Relaxed point defects in LuCuGa3 (I-4m2)

Each is one defect in a periodic cell, named by the atoms that it adds and removes. Nearby atoms may have rearranged, and its site needn't be the most stable one. Unless it was free, the lattice is the bulk crystal's, which may come from another functional.

One interstitial H atom (Cu2Ga6HLu2), relaxed in r2SCAN with the lattice free:
11
Lattice="-4.3047 -4.0506 -0.1175 -4.271 4.0169 -0.1547 6.2211 -5.9952 -4.862" pbc="T T T"
Lu 2.02 -6.015 -4.888
Ga -0.432 -4.052 -3.855
Ga 3.777 -3.857 -3.746
Cu -2.658 -4.015 -2.837
Ga 0.124 -1.937 -2.579
Cu 1.687 -3.996 -2.484
Ga -4.086 -1.982 -2.541
Ga -6.308 -1.761 -1.429
Ga -1.95 -2.246 -1.256
H -2.204 0.247 -1.033
Lu -0.15 0.028 -0.076
